Relaxed structures: P63/mmc Ru(0001) on F-43m AlAs(110)

11 cells of Ru(0001) on 3 of AlAs(110), with [5-4-10] along [1-1-2]; the film is strained by +2.3% and −4.0% in the plane and +0.7% along its normal. The learned potential PET-MAD placed the film on the substrate, for up to three pairs of terminations. DFT then relaxed up to 6 Å on each side of the interface, with the rest of the substrate held and the rest of the film rigid, and the same atoms of each slab alone.

The interface (Al27As27Ru66), relaxed in r2SCAN+rVV10:
120
Lattice="4.0073 5.6672 0 -8.0146 5.6672 0 0 0 43.2" pbc="T T F"
As -2.008 4.08 7.129
As 2 4.08 7.129
As -2.008 9.747 7.129
Al -4.011 5.238 7.808
Al -0.003 5.238 7.808
Al -4.011 10.905 7.808
Al -2.003 2.849 9.251
Al 2.004 2.848 9.251
Al -2.003 8.516 9.251
As -0.001 1.425 9.364
As -4.008 7.093 9.364
As -0.001 7.093 9.364
As -2.003 4.222 11.327
As 2.005 4.222 11.327
As -2.003 9.889 11.327
Al -4.006 5.652 11.367
Al 0.001 5.652 11.367
Al -4.006 11.32 11.367
As 0 1.417 13.35
Al -2.004 2.834 13.35
Al 2.004 2.834 13.35
As -4.007 7.084 13.35
As 0 7.084 13.35
Al -2.004 8.501 13.35
Al 0 0 15.353
As -6.011 4.25 15.353
As -2.004 4.25 15.353
As 2.004 4.25 15.353
Al -4.007 5.667 15.353
Al 0 5.667 15.353
As 0 1.417 17.357
Al -2.004 2.834 17.357
Al 2.004 2.834 17.357
As -4.007 7.084 17.357
As 0 7.084 17.357
Al -2.004 8.501 17.357
As 2.011 4.297 19.325
Al -4.022 5.617 19.326
Al -7.994 5.657 19.34
As -1.983 4.271 19.357
Al 0.005 5.701 19.367
As -2.021 9.872 19.386
Al -6.005 8.479 21.238
As -0.019 1.461 21.284
As -4.071 6.972 21.34
As 0.044 7.157 21.346
Al -1.982 2.94 21.415
Al -2.074 8.407 21.37
As 1.966 3.768 23.512
As -2.009 4.355 23.466
Al -4.288 5.777 23.491
Al 0.157 6.101 23.531
As -2.533 9.484 23.532
Al 0.602 0.907 23.558
Ru -4.332 9.563 25.236
Ru -6.053 5.434 25.354
Ru 1.518 2.357 25.494
Ru -1.038 3.317 25.512
Ru -3.518 4.38 25.499
Ru 1.195 4.916 25.512
Ru -1.409 5.954 25.471
Ru 0.808 7.495 25.548
Ru -0.679 0.817 25.578
Ru -3.87 7.024 25.552
Ru -1.679 8.491 25.552
Ru -1.65 1.975 27.641
Ru -4.178 3.014 27.617
Ru 0.535 3.511 27.579
Ru -1.982 4.546 27.6
Ru 2.749 5.057 27.596
Ru -4.56 5.612 27.554
Ru 0.171 6.115 27.583
Ru -7.101 6.588 27.561
Ru -2.361 7.121 27.6
Ru -4.909 8.182 27.571
Ru -2.719 9.706 27.592
Ru -0.645 0.787 29.74
Ru 1.537 2.327 29.707
Ru -0.999 3.362 29.736
Ru -3.564 4.407 29.723
Ru 1.182 4.907 29.713
Ru -6.099 5.422 29.713
Ru -1.375 5.939 29.724
Ru -3.932 6.97 29.737
Ru 0.807 7.482 29.736
Ru -1.743 8.514 29.73
Ru -4.278 9.545 29.71
Ru -1.646 1.968 31.873
Ru -4.196 2.998 31.873
Ru 0.54 3.514 31.873
Ru -2.01 4.544 31.873
Ru 2.726 5.059 31.873
Ru -4.56 5.574 31.873
Ru 0.176 6.09 31.873
Ru -7.11 6.605 31.873
Ru -2.374 7.12 31.873
Ru -4.925 8.15 31.873
Ru -2.739 9.696 31.873
Ru -0.655 0.784 34.031
Ru 1.531 2.329 34.031
Ru -1.02 3.36 34.031
Ru -3.57 4.39 34.031
Ru 1.166 4.905 34.031
Ru -6.12 5.42 34.031
Ru -1.384 5.936 34.031
Ru -3.934 6.966 34.031
Ru 0.802 7.481 34.031
Ru -1.748 8.511 34.031
Ru -4.298 9.542 34.031
Ru -1.665 1.961 36.101
Ru -4.215 2.991 36.101
Ru 0.521 3.507 36.101
Ru -2.029 4.537 36.101
Ru 2.707 5.052 36.101
Ru -4.579 5.567 36.101
Ru 0.157 6.082 36.101
Ru -7.129 6.598 36.101
Ru -2.393 7.113 36.101
Ru -4.943 8.143 36.101
Ru -2.757 9.689 36.101

The strained slab of P63/mmc Ru(0001) alone (Ru66), relaxed in r2SCAN+rVV10:
66
Lattice="4.0073 5.6672 0 -8.0146 5.6672 0 0 0 24" pbc="T T F"
Ru -0.643 0.8 6.715
Ru 1.543 2.346 6.715
Ru -1.007 3.376 6.715
Ru -3.557 4.406 6.715
Ru 1.179 4.922 6.715
Ru -6.107 5.437 6.715
Ru -1.371 5.952 6.715
Ru -3.922 6.982 6.715
Ru 0.814 7.498 6.715
Ru -1.736 8.528 6.715
Ru -4.286 9.558 6.715
Ru -1.637 1.982 8.767
Ru -4.188 3.012 8.767
Ru 0.548 3.527 8.767
Ru -2.002 4.558 8.767
Ru 2.734 5.073 8.767
Ru -4.552 5.588 8.767
Ru 0.184 6.104 8.767
Ru -7.102 6.619 8.767
Ru -2.366 7.134 8.767
Ru -4.916 8.164 8.767
Ru -2.73 9.71 8.767
Ru -0.638 0.796 10.912
Ru 1.548 2.341 10.912
Ru -1.002 3.372 10.912
Ru -3.552 4.402 10.912
Ru 1.184 4.917 10.912
Ru -6.102 5.433 10.912
Ru -1.367 5.948 10.912
Ru -3.917 6.978 10.912
Ru 0.819 7.493 10.912
Ru -1.731 8.524 10.912
Ru -4.281 9.554 10.912
Ru -1.638 1.978 13.064
Ru -4.188 3.008 13.064
Ru 0.548 3.523 13.064
Ru -2.002 4.553 13.064
Ru 2.734 5.069 13.064
Ru -4.552 5.584 13.064
Ru 0.184 6.099 13.064
Ru -7.102 6.614 13.064
Ru -2.367 7.13 13.064
Ru -4.917 8.16 13.064
Ru -2.731 9.706 13.064
Ru -0.647 0.793 15.222
Ru 1.538 2.339 15.222
Ru -1.012 3.369 15.222
Ru -3.562 4.399 15.222
Ru 1.174 4.915 15.222
Ru -6.112 5.43 15.222
Ru -1.376 5.945 15.222
Ru -3.926 6.975 15.222
Ru 0.81 7.491 15.222
Ru -1.74 8.521 15.222
Ru -4.29 9.551 15.222
Ru -1.657 1.97 17.292
Ru -4.207 3.001 17.292
Ru 0.529 3.516 17.292
Ru -2.021 4.546 17.292
Ru 2.715 5.062 17.292
Ru -4.571 5.577 17.292
Ru 0.165 6.092 17.292
Ru -7.121 6.607 17.292
Ru -2.385 7.122 17.292
Ru -4.935 8.153 17.292
Ru -2.75 9.698 17.292
